Relaxed crystal structures

MgSeO3·H2O (P1), relaxed in r2SCAN+U:
{"group": "P1", "cell": {"a": 4.756, "b": 5.697, "c": 7.062, "alpha": 77.25, "beta": 86.08, "gamma": 88.68}, "sites": [["Mg", "1a", 0, 0, 0], ["Mg", "1a", 0.493, 0.4829, 0.0594], ["H", "1a", 0.0288, 0.5365, 0.2722], ["H", "1a", 0.0923, 0.2646, 0.2943], ["H", "1a", 0.6378, 0.9092, 0.7713], ["H", "1a", 0.58, 0.1738, 0.784], ["Se", "1a", 0.1043, 0.5653, 0.7492], ["Se", "1a", 0.5522, 0.9128, 0.31], ["O", "1a", 0.1817, 0.4178, 0.2898], ["O", "1a", 0.2359, 0.3022, 0.8865], ["O", "1a", 0.2286, 0.7464, 0.8907], ["O", "1a", 0.2173, 0.9346, 0.2502], ["O", "1a", 0.732, 0.0595, 0.7698], ["O", "1a", 0.7025, 0.1704, 0.1689], ["O", "1a", 0.709, 0.7237, 0.1729], ["O", "1a", 0.7584, 0.5536, 0.8096]]}

CoSeO3·H2O (P-1), relaxed in r2SCAN+U:
{"group": "P-1", "cell": {"a": 5.521, "b": 7.092, "c": 5.379, "alpha": 83.83, "beta": 84.79, "gamma": 95.47}, "sites": [["Co", "2i", 0.897, 0.2134, 0.9536], ["Se", "2i", 0.3952, 0.1725, 0.7434], ["O", "2i", 0.1639, 0.3123, 0.6752], ["O", "2i", 0.6058, 0.328, 0.8365], ["O", "2i", 0.2379, 0.0643, 1.0239], ["O", "2i", 0.8899, 0.3156, 0.2859], ["H", "2i", 0.8289, 0.4403, 0.3], ["H", "2i", 1.0176, 0.3072, 0.4021]]}

CoSeO3·H2O (P-1), relaxed in r2SCAN+U:
{"group": "P-1", "cell": {"a": 5.516, "b": 7.161, "c": 5.445, "alpha": 80.15, "beta": 86.72, "gamma": 81.21}, "sites": [["Co", "2i", 0.8273, 0.2178, 0.921], ["Se", "2i", 0.3327, 0.1543, 0.7273], ["O", "2i", 0.0576, 0.2849, 0.6359], ["O", "2i", 0.4894, 0.3255, 0.7935], ["O", "2i", 0.2225, 0.0612, 0.0182], ["O", "2i", 0.7872, 0.3289, 0.2322], ["H", "2i", 0.6846, 0.4553, 0.2285], ["H", "2i", 0.9097, 0.3156, 0.3613]]}
